Relaxed structures from a DFT study of Cl on O's site in a stack of orthorhombic Hf0.5Zr0.5O2 between TiN(111) electrodes with 5.6 more O per nm²

They can include metastable forms and reference structures, such as a clean host or a free molecule. Learned potentials proposed many of the starting structures, and made any amorphous part.

A periodic cell (ClHf36N60O161Ti80Zr36), relaxed in HSE06:
374
Lattice="15.1531 0 0 0 10.5307 0 -0.4786 1.3889 25.1728" pbc="T T T"
Ti 10.664 2.465 0.028
Ti 10.757 7.773 0.035
Ti 12.247 10.433 0.022
Ti 7.672 2.424 0.079
Ti 1.71 2.503 0.084
Ti 3.214 5.073 0.081
Ti 9.207 5.07 0.058
Ti 12.308 5.19 0.072
Ti 7.694 7.708 0.059
Ti 1.691 7.785 0.09
Ti 3.186 10.323 0.061
Ti 9.223 10.348 0.08
N 1.667 0.736 1.128
N 4.7 0.768 1.129
N 10.738 0.753 1.144
N 13.757 0.848 1.086
N 0.183 3.445 1.098
N 6.182 3.417 1.124
N 12.241 3.443 1.05
N 1.659 6.006 1.119
N 10.764 5.996 1.097
N 4.702 6.052 1.146
N 0.127 8.695 1.087
N 6.192 8.684 1.122
N 12.278 8.699 1.095
N 7.737 0.732 1.172
N 9.176 3.343 1.18
N 3.178 3.392 1.202
N 7.744 6 1.155
N 13.772 6.079 1.181
N 9.209 8.613 1.158
N 3.155 8.655 1.2
Ti 6.247 1.613 2.33
Ti 9.236 1.644 2.302
Ti 0.146 1.664 2.286
Ti 3.168 1.677 2.277
Ti 12.265 1.718 2.257
Ti 1.687 4.318 2.317
Ti 7.666 4.319 2.315
Ti 10.717 4.295 2.268
Ti 13.816 4.307 2.252
Ti 0.138 6.925 2.307
Ti 6.252 6.889 2.319
Ti 9.249 6.907 2.291
Ti 3.21 6.96 2.291
Ti 12.272 6.978 2.277
Ti 4.661 9.468 2.342
Ti 1.701 9.585 2.331
Ti 7.686 9.588 2.327
Ti 10.738 9.573 2.269
Ti 13.792 9.589 2.253
Ti 4.686 4.207 2.365
N 1.659 2.543 3.529
N 10.751 2.522 3.53
N 13.777 2.557 3.508
N 0.149 5.173 3.528
N 12.264 5.18 3.515
N 1.65 7.807 3.528
N 10.757 7.79 3.527
N 13.777 7.825 3.521
N 0.145 10.44 3.522
N 12.275 10.455 3.509
N 4.694 2.522 3.564
N 7.71 2.509 3.563
N 6.186 5.138 3.565
N 3.177 5.164 3.55
N 9.205 5.152 3.554
N 4.694 7.792 3.572
N 7.712 7.775 3.558
N 3.177 10.429 3.552
N 6.187 10.403 3.562
N 9.211 10.413 3.553
Ti 7.682 0.72 4.847
Ti 1.616 0.785 4.791
Ti 4.667 0.779 4.766
Ti 10.744 0.753 4.777
Ti 13.789 0.775 4.768
Ti 0.12 3.415 4.774
Ti 3.17 3.38 4.833
Ti 6.229 3.368 4.838
Ti 9.264 3.402 4.781
Ti 12.281 3.409 4.764
Ti 1.623 6.049 4.794
Ti 4.665 6.04 4.755
Ti 7.682 5.983 4.838
Ti 10.742 6.019 4.77
Ti 13.793 6.038 4.782
Ti 3.16 8.646 4.833
Ti 6.219 8.636 4.837
Ti 0.105 8.691 4.78
Ti 9.248 8.652 4.777
Ti 12.281 8.68 4.772
N 0.141 1.687 5.944
N 3.158 1.678 5.916
N 12.254 1.697 5.924
N 1.654 4.326 5.934
N 10.758 4.322 5.885
N 13.77 4.313 5.937
N 3.165 6.942 5.917
N 0.148 6.955 5.947
N 12.255 6.965 5.919
N 1.655 9.596 5.941
N 10.75 9.593 5.876
N 13.76 9.585 5.945
N 6.169 1.599 6.008
N 9.24 1.639 5.951
N 7.745 4.25 6.006
N 4.678 4.282 5.966
N 6.17 6.864 5.99
N 9.236 6.901 5.953
N 7.744 9.521 5.992
N 4.681 9.556 5.962
Ti 7.718 2.475 7.045
Ti 1.692 2.581 7.008
Ti 10.747 2.613 6.993
Ti 13.784 2.574 7.024
Ti 0.14 5.195 7.044
Ti 3.157 5.234 7.006
Ti 12.217 5.204 6.963
Ti 1.695 7.843 7.007
Ti 7.707 7.764 7.043
Ti 13.787 7.833 7.03
Ti 10.742 7.894 6.981
Ti 0.138 10.467 7.038
Ti 3.175 10.507 7.013
Ti 12.213 10.472 6.99
Ti 4.657 2.513 7.099
Ti 6.169 5.089 7.079
Ti 9.274 5.153 7.072
Ti 4.665 7.794 7.084
Ti 6.181 10.336 7.103
Ti 9.267 10.408 7.073
O 10.743 0.851 8.24
O 10.799 6.153 8.198
O 1.62 0.859 8.317
O 3.168 3.492 8.266
O 12.305 3.514 8.294
O 1.632 6.119 8.311
O 12.276 8.745 8.314
O 3.159 8.762 8.263
O 9.305 8.56 8.418
O 4.547 0.632 8.522
O 7.508 0.603 8.523
O 13.972 0.758 8.527
O 6.371 3.219 8.521
O 9.343 3.246 8.467
O -0.052 3.387 8.513
O 4.519 5.89 8.508
O 7.418 5.865 8.495
O 14.004 6.024 8.542
O 6.323 8.501 8.48
O -0.066 8.662 8.535
Hf 0.458 1.752 9.774
Hf 8.006 4.125 9.787
Hf 13.441 4.375 9.789
Hf 5.845 6.821 9.814
Hf 0.488 7.006 9.773
Hf 8.048 9.454 9.845
Hf 13.465 9.626 9.767
Hf 5.871 1.527 9.883
Hf 10.619 1.883 9.996
Hf 3.308 4.566 10.012
Hf 10.692 7.124 9.967
Hf 3.29 9.835 10.009
O 9.298 5.7 10.372
O 1.835 3.162 10.644
O 12.063 10.995 10.638
O 12.115 5.753 10.653
O 1.846 8.431 10.654
O 4.617 3.153 10.787
O 12.014 3.166 10.839
O 4.604 8.417 10.785
O 9.299 10.993 10.757
O 1.898 0.622 10.871
O 1.932 5.888 10.867
O 7.185 7.865 10.868
O 12.066 8.45 10.875
O 7.175 2.602 10.951
O 6.822 5.298 10.992
O 6.715 10.486 10.973
O 14.498 3.14 11.128
O 14.535 8.401 11.145
O 9.484 8.512 11.086
O 14.565 11.026 11.12
O 4.427 0.683 11.225
O 9.461 3.21 11.166
O 14.607 5.783 11.15
O 4.481 5.925 11.217
Zr 8.364 6.657 12.01
Zr 13.035 1.845 12.133
Zr 3.067 2.127 12.077
Zr 13.126 7.145 12.143
Zr 3.095 7.388 12.091
Zr 10.819 9.931 12.061
Zr 0.936 4.539 12.182
Zr 10.78 4.587 12.176
Zr 0.91 9.81 12.18
O 10.479 6.604 12.281
Zr 8.429 1.679 12.382
Zr 5.496 4.36 12.437
Zr 5.405 9.659 12.455
O 1.672 3.058 13.448
O 11.867 3.11 13.404
O 12.471 5.586 13.364
O 2.132 5.852 13.433
O 1.651 8.326 13.439
O 11.886 8.4 13.413
O 12.262 10.896 13.406
O 2.083 11.11 13.439
O 6.867 3.182 13.481
O 7.11 5.785 13.451
O 6.76 8.558 13.536
O 6.974 11.146 13.506
O 9.54 10.481 13.642
O 4.321 2.723 13.655
O 4.303 7.958 13.702
O 14.215 2.394 13.849
O -0.154 5.033 13.949
O 14.212 7.667 13.881
O -0.247 10.326 13.885
O 9.214 2.546 14.034
O 4.723 5.291 14.061
O 4.639 10.583 14.109
O 9.992 5.017 14.2
Cl 9.033 7.661 14.224
Hf 10.902 1.566 14.614
Hf 11.18 6.68 14.64
Hf 0.724 1.551 14.721
Hf 13.301 4.107 14.656
Hf 3.045 4.263 14.658
Hf 8.168 4.265 14.737
Hf 0.744 6.82 14.718
Hf 5.874 6.952 14.732
Hf 13.235 9.438 14.688
Hf 3.008 9.51 14.674
Hf 5.757 1.738 14.783
Hf 7.938 9.743 14.796
O 11.882 2.919 15.908
O 12.325 5.546 15.923
O 11.922 8.176 15.924
O 12.155 10.818 15.925
O 1.781 2.957 15.964
O 6.82 3.054 16.021
O 2.113 5.587 15.985
O 7.179 5.689 15.978
O 1.777 8.206 15.973
O 2.054 10.848 15.991
O 6.768 8.346 16.051
O 7.04 10.995 16.064
O 9.766 1.076 16.348
O 14.282 3.643 16.436
O 4.181 3.71 16.361
O 14.28 8.946 16.435
O 4.11 9 16.423
O 14.831 1.023 16.453
O 4.731 1.143 16.543
O 9.144 3.736 16.541
O -0.253 6.318 16.477
O 4.797 6.418 16.479
O 9.953 6.403 16.527
O 9.122 9.091 16.496
Zr 13.203 1.932 17.237
Zr 10.826 4.609 17.191
Zr 13.255 7.219 17.246
Zr 10.801 9.857 17.247
Zr 3.1 1.997 17.312
Zr 8.192 1.995 17.295
Zr 0.729 4.588 17.268
Zr 5.783 4.646 17.261
Zr 3.139 7.241 17.285
Zr 8.245 7.269 17.255
Zr 0.714 9.853 17.309
Zr 5.699 9.877 17.328
O 11.836 3.242 18.472
O 7.155 5.946 18.527
O 12.204 5.877 18.457
O 11.86 8.51 18.473
O 12.172 11.152 18.529
O 1.762 3.306 18.581
O 6.807 3.317 18.591
O 2.089 5.919 18.575
O 1.777 8.554 18.592
O 6.801 8.573 18.607
O 2.06 11.202 18.589
O 7.127 11.195 18.576
O 14.25 2.569 18.938
O 9.814 5.187 18.94
O 4.142 2.636 19.029
O 9.185 2.568 19.02
O -0.319 5.228 18.968
O 4.718 5.248 18.961
O 4.174 7.904 18.999
O 9.207 7.869 18.983
O 14.265 7.884 18.953
O -0.318 10.485 19.029
O 4.704 10.517 19.031
O 9.79 10.486 18.968
Hf 13.15 4.304 19.722
Hf 10.88 6.92 19.739
Hf 0.692 1.703 19.837
Hf 5.808 1.719 19.802
Hf 10.847 1.691 19.793
Hf 8.208 4.332 19.83
Hf 0.702 6.943 19.793
Hf 5.826 6.962 19.779
Hf 8.16 9.585 19.832
Hf 13.156 9.553 19.783
Hf 3.099 4.343 19.852
Hf 3.111 9.582 19.864
O 12.155 5.631 20.97
O 11.803 8.29 21.026
O 11.852 3.012 21.051
O 7.081 5.615 21.087
O 7.087 10.892 21.116
O 12.184 10.965 21.141
O 1.719 3.01 21.166
O 6.78 3.014 21.195
O 2.052 5.67 21.182
O 6.799 8.248 21.203
O 1.685 8.288 21.198
O 2.103 10.907 21.186
O 14.227 3.655 21.35
O 9.686 6.28 21.322
O 4.7 6.307 21.39
O -0.373 6.373 21.415
O 14.152 8.996 21.447
O 9.717 11.549 21.412
O 4.728 11.6 21.441
O 9.227 3.647 21.481
O 9.2 8.919 21.5
O -0.319 11.573 21.534
O 4.127 3.679 21.553
O 4.127 8.906 21.562
Zr 10.805 9.855 22.234
Zr 3.141 1.98 22.267
Zr 8.189 1.955 22.262
Zr 10.829 4.721 22.33
Zr 8.196 7.145 22.291
Zr 3.143 7.16 22.311
Zr 0.587 9.827 22.283
Zr 13.276 2.104 22.351
Zr 5.68 4.736 22.421
Zr 0.432 4.753 22.391
Zr 5.669 9.985 22.436
Zr 13.231 7.29 22.536
O 11.68 6.317 23.352
O 14.054 5.527 23.615
O 11.854 3.229 23.728
O 6.998 5.875 23.738
O 11.898 8.864 23.66
O -0.292 3.063 23.833
O 9.571 5.284 23.837
O 4.218 5.722 23.833
O -0.227 8.41 23.819
O 7.131 11.046 23.788
O 5.732 3.219 23.891
O 1.454 5.663 23.934
O 5.718 8.493 23.913
O 1.231 10.882 23.94
O 4.221 10.956 23.853
O 13.331 11.225 23.895
O 8.651 2.829 24.023
O 2.738 2.949 24.008
O 2.729 8.246 23.997
O 8.708 8.161 23.996
O 10.215 10.891 23.98
Ti 13.371 4.008 25.079
Ti -0.388 6.642 25.115
Ti 5.698 6.657 25.143
Ti 13.301 9.141 25.088
Ti -0.328 11.874 25.144
Ti 5.726 11.906 25.138
Ti 4.184 4 25.164
Ti 4.159 9.269 25.169

A periodic cell (ClHf36N60O161Ti80Zr36), relaxed in HSE06:
374
Lattice="15.1531 0 0 0 10.5307 0 -0.4786 1.3889 25.1728" pbc="T T T"
Ti 10.659 2.459 0.033
Ti 10.749 7.771 0.036
Ti 12.24 10.432 0.021
Ti 7.669 2.419 0.079
Ti 1.704 2.499 0.081
Ti 3.208 5.072 0.08
Ti 9.206 5.067 0.058
Ti 12.304 5.187 0.074
Ti 7.69 7.706 0.058
Ti 1.685 7.781 0.09
Ti 3.178 10.321 0.062
Ti 9.219 10.344 0.083
N 1.66 0.733 1.128
N 10.732 0.749 1.147
N 4.694 0.765 1.128
N 13.749 0.845 1.085
N 0.176 3.444 1.097
N 6.178 3.414 1.121
N 12.233 3.441 1.053
N 1.651 6.002 1.118
N 4.699 6.05 1.143
N 10.761 5.994 1.097
N 0.121 8.692 1.088
N 6.188 8.68 1.119
N 12.271 8.695 1.096
N 7.732 0.729 1.173
N 9.172 3.342 1.181
N 3.171 3.389 1.198
N 7.739 5.997 1.153
N 13.767 6.077 1.183
N 9.204 8.611 1.158
N 3.149 8.653 1.199
Ti 6.241 1.611 2.33
Ti 9.231 1.642 2.303
Ti 0.141 1.662 2.282
Ti 3.162 1.675 2.273
Ti 12.259 1.716 2.26
Ti 1.678 4.315 2.317
Ti 7.659 4.315 2.311
Ti 10.709 4.296 2.273
Ti 13.809 4.305 2.254
Ti 0.133 6.923 2.309
Ti 6.246 6.887 2.319
Ti 9.248 6.906 2.288
Ti 3.204 6.955 2.284
Ti 12.266 6.974 2.28
Ti 4.659 9.466 2.339
Ti 1.696 9.583 2.336
Ti 7.682 9.584 2.327
Ti 10.732 9.571 2.271
Ti 13.786 9.588 2.252
Ti 4.681 4.205 2.361
N 1.651 2.543 3.527
N 10.745 2.522 3.531
N 13.77 2.557 3.509
N 0.142 5.173 3.529
N 3.169 5.161 3.545
N 12.259 5.181 3.519
N 1.64 7.805 3.525
N 10.75 7.79 3.529
N 13.771 7.823 3.523
N 0.139 10.44 3.522
N 3.17 10.43 3.548
N 12.27 10.454 3.509
N 4.687 2.519 3.561
N 7.704 2.508 3.561
N 6.181 5.135 3.56
N 9.202 5.152 3.553
N 4.686 7.79 3.566
N 7.706 7.773 3.556
N 6.18 10.4 3.56
N 9.204 10.41 3.553
Ti 4.658 6.033 4.745
Ti 7.674 0.719 4.844
Ti 1.61 0.789 4.788
Ti 4.655 0.774 4.762
Ti 10.739 0.753 4.776
Ti 13.783 0.777 4.767
Ti 0.108 3.417 4.774
Ti 3.164 3.379 4.829
Ti 6.22 3.368 4.832
Ti 9.253 3.397 4.781
Ti 12.273 3.41 4.769
Ti 7.687 5.977 4.827
Ti 10.739 6.019 4.778
Ti 13.787 6.037 4.785
Ti 1.621 6.056 4.794
Ti 3.149 8.645 4.828
Ti 6.208 8.638 4.834
Ti 9.234 8.648 4.783
Ti 0.091 8.692 4.777
Ti 12.275 8.682 4.771
N 9.232 1.643 5.948
N 0.134 1.69 5.942
N 3.152 1.677 5.913
N 12.25 1.698 5.924
N 1.646 4.328 5.932
N 10.746 4.325 5.89
N 13.758 4.316 5.942
N 3.158 6.936 5.912
N 0.145 6.957 5.947
N 12.255 6.966 5.924
N 1.65 9.597 5.938
N 10.744 9.59 5.874
N 13.752 9.589 5.945
N 6.164 1.596 6.009
N 7.742 4.25 5.995
N 4.671 4.278 5.96
N 6.167 6.854 5.976
N 9.233 6.907 5.954
N 7.738 9.519 5.992
N 4.67 9.557 5.952
Ti 7.707 2.487 7.045
Ti 1.688 2.58 7
Ti 10.741 2.613 6.988
Ti 13.781 2.576 7.029
Ti 0.133 5.195 7.047
Ti 3.154 5.229 7.001
Ti 12.208 5.207 6.975
Ti 1.691 7.845 7.012
Ti 4.653 7.803 7.048
Ti 7.687 7.759 7.044
Ti 13.788 7.839 7.03
Ti 10.743 7.895 6.985
Ti 0.135 10.47 7.032
Ti 3.174 10.509 7.017
Ti 12.204 10.476 6.989
Ti 4.653 2.511 7.098
Ti 6.168 5.073 7.075
Ti 9.257 5.165 7.072
Ti 6.167 10.318 7.101
Ti 9.269 10.417 7.059
O 10.735 0.862 8.24
O 10.789 6.167 8.218
O 1.614 0.875 8.3
O 3.162 3.494 8.262
O 12.289 3.506 8.313
O 1.634 6.119 8.312
O 3.156 8.763 8.266
O 12.29 8.765 8.311
O 6.198 8.484 8.387
O 9.32 8.585 8.398
O 4.547 0.627 8.536
O 7.493 0.612 8.532
O 13.985 0.764 8.522
O 6.358 3.212 8.521
O 9.333 3.263 8.468
O -0.057 3.395 8.517
O 7.441 5.835 8.464
O 4.53 5.882 8.49
O 13.996 6.035 8.544
O -0.05 8.663 8.535
Hf 0.48 1.759 9.766
Hf 8.017 4.159 9.8
Hf 13.435 4.401 9.796
Hf 5.818 6.841 9.8
Hf 0.507 7.011 9.779
Hf 8.153 9.524 9.835
Hf 13.489 9.633 9.755
Hf 5.893 1.512 9.88
Hf 10.656 1.94 9.981
Hf 3.313 4.556 10.015
Hf 10.67 7.124 10
Hf 3.336 9.812 10.025
O 9.31 5.693 10.427
O 7.375 7.804 10.544
O 12.105 11.025 10.61
O 1.85 3.151 10.654
O 12.1 5.786 10.688
O 1.886 8.408 10.659
O 4.618 3.128 10.783
O 4.666 8.401 10.811
O 9.356 11.044 10.751
O 1.938 0.606 10.852
O 12.027 3.213 10.853
O 1.931 5.868 10.872
O 12.096 8.453 10.875
O 7.165 2.63 10.955
O 6.805 5.336 10.999
O 6.805 10.502 11.034
O 14.515 3.17 11.124
O 9.543 8.589 11.107
O 14.6 11.048 11.12
O 4.479 0.648 11.24
O 9.459 3.209 11.165
O 14.605 5.8 11.152
O 4.473 5.907 11.212
O 14.566 8.421 11.152
Zr 8.264 6.744 12.045
Zr 10.891 9.959 12.034
Zr 13.065 1.877 12.118
Zr 3.091 2.105 12.078
Zr 3.126 7.376 12.121
Zr 0.932 4.531 12.176
Zr 10.729 4.627 12.191
Zr 13.148 7.161 12.155
Zr 0.934 9.805 12.167
Zr 8.404 1.65 12.359
Zr 5.52 4.317 12.424
O 10.395 6.633 12.353
Zr 5.493 9.609 12.486
O 6.664 8.055 13.016
O 1.68 3.054 13.44
O 11.884 3.148 13.398
O 12.438 5.633 13.374
O 2.14 5.839 13.435
O 1.65 8.32 13.435
O 11.893 8.431 13.41
O 12.336 10.919 13.397
O 2.111 11.106 13.436
O 6.864 3.047 13.465
O 7.175 5.62 13.483
O 9.657 10.54 13.615
O 7.077 10.974 13.613
O 4.318 2.694 13.679
O 4.265 7.95 13.796
O 14.22 2.42 13.86
O -0.169 5.053 13.925
O 14.217 7.689 13.897
O -0.22 10.327 13.891
O 9.238 2.565 13.966
O 4.754 5.27 14.047
O 4.68 10.541 14.116
O 9.976 5.031 14.249
Cl 8.965 7.834 14.223
Hf 10.945 1.595 14.528
Hf 3.057 4.259 14.648
Hf 11.108 6.716 14.626
Hf 0.726 1.551 14.712
Hf 13.289 4.148 14.653
Hf 8.165 4.212 14.726
Hf 0.756 6.822 14.712
Hf 5.941 6.928 14.658
Hf 3.009 9.504 14.674
Hf 13.25 9.451 14.689
Hf 5.772 1.674 14.762
Hf 8.326 10.036 15.131
O 11.85 2.936 15.908
O 12.302 5.583 15.91
O 11.898 8.207 15.932
O 6.809 8.467 15.888
O 12.132 10.861 15.916
O 1.762 2.969 15.96
O 6.78 3.089 16.007
O 2.115 5.597 15.975
O 7.2 5.713 15.982
O 1.763 8.214 15.971
O 2.045 10.857 15.991
O 9.58 0.915 16.135
O 7.008 11.085 16.164
O 14.823 1.031 16.447
O 4.142 3.739 16.392
O 14.258 3.668 16.441
O 4.698 1.149 16.52
O 9.156 3.673 16.543
O -0.256 6.322 16.465
O 4.823 6.448 16.475
O 9.923 6.402 16.529
O 4.074 9.015 16.462
O 14.255 8.961 16.457
O 9.185 9.021 16.677
Zr 13.204 1.958 17.221
Zr 10.824 4.617 17.177
Zr 5.758 4.671 17.239
Zr 13.249 7.208 17.234
Zr 3.085 2.002 17.307
Zr 8.114 2.051 17.344
Zr 0.733 4.592 17.263
Zr 3.141 7.234 17.276
Zr 8.207 7.24 17.255
Zr 10.906 9.843 17.296
Zr 0.716 9.857 17.308
Zr 5.674 9.869 17.305
O 12.19 5.872 18.45
O 11.826 3.238 18.47
O 7.141 5.925 18.533
O 6.788 8.55 18.543
O 11.863 8.493 18.492
O 12.179 11.148 18.519
O 1.75 3.303 18.582
O 6.805 3.303 18.576
O 2.082 5.911 18.565
O 1.767 8.547 18.589
O 2.052 11.199 18.588
O 7.133 11.179 18.621
O 14.242 2.56 18.932
O 9.804 5.167 18.935
O 4.133 2.619 19.036
O 9.182 2.553 19.025
O -0.328 5.223 18.958
O 4.709 5.237 18.956
O 9.161 7.819 19.041
O 4.158 7.886 19.007
O 14.256 7.869 18.954
O -0.316 10.474 19.038
O 4.701 10.499 19.028
O 9.805 10.48 18.958
Hf 13.144 4.298 19.719
Hf 0.684 1.698 19.839
Hf 5.792 1.697 19.819
Hf 10.848 1.684 19.806
Hf 8.206 4.326 19.848
Hf 0.698 6.934 19.789
Hf 5.812 6.949 19.776
Hf 10.859 6.899 19.752
Hf 13.173 9.539 19.805
Hf 8.155 9.564 19.813
Hf 3.094 4.331 19.852
Hf 3.103 9.571 19.862
O 12.139 5.612 20.967
O 11.798 8.275 21.032
O 11.857 2.998 21.056
O 7.07 5.605 21.09
O 7.082 10.869 21.134
O 12.179 10.95 21.135
O 1.715 3.002 21.166
O 6.781 2.999 21.187
O 2.045 5.661 21.174
O 6.794 8.239 21.17
O 1.678 8.28 21.196
O 2.099 10.899 21.186
O 14.231 3.646 21.34
O 9.674 6.258 21.334
O 4.691 6.297 21.387
O -0.382 6.364 21.41
O 9.714 11.541 21.412
O 4.717 11.588 21.445
O 9.227 3.631 21.484
O 9.189 8.918 21.501
O 14.152 8.985 21.458
O -0.325 11.561 21.535
O 4.124 3.668 21.552
O 4.121 8.897 21.562
Zr 10.8 9.844 22.235
Zr 8.181 1.936 22.266
Zr 3.132 1.974 22.271
Zr 10.825 4.706 22.342
Zr 8.185 7.146 22.283
Zr 3.134 7.151 22.311
Zr 0.592 9.821 22.29
Zr 13.283 2.103 22.361
Zr 5.67 4.734 22.429
Zr 0.427 4.75 22.387
Zr 5.659 9.977 22.442
Zr 13.228 7.281 22.546
O 11.675 6.306 23.354
O 14.053 5.52 23.615
O 11.847 3.222 23.732
O 6.994 5.876 23.734
O 11.89 8.856 23.663
O -0.304 3.053 23.828
O 9.568 5.272 23.845
O 4.215 5.716 23.829
O -0.231 8.404 23.821
O 7.126 11.041 23.794
O 5.728 3.212 23.889
O 1.455 5.662 23.925
O 5.716 8.483 23.909
O 1.227 10.882 23.939
O 4.215 10.952 23.854
O 13.325 11.216 23.896
O 8.645 2.821 24.022
O 2.731 2.947 24.006
O 2.721 8.245 23.993
O 8.703 8.155 23.992
O 10.209 10.886 23.978
Ti 13.365 4.006 25.082
Ti -0.397 6.639 25.118
Ti 5.693 6.653 25.142
Ti 13.294 9.137 25.09
Ti -0.334 11.869 25.148
Ti 5.72 11.904 25.138
Ti 4.18 3.995 25.164
Ti 4.154 9.265 25.169
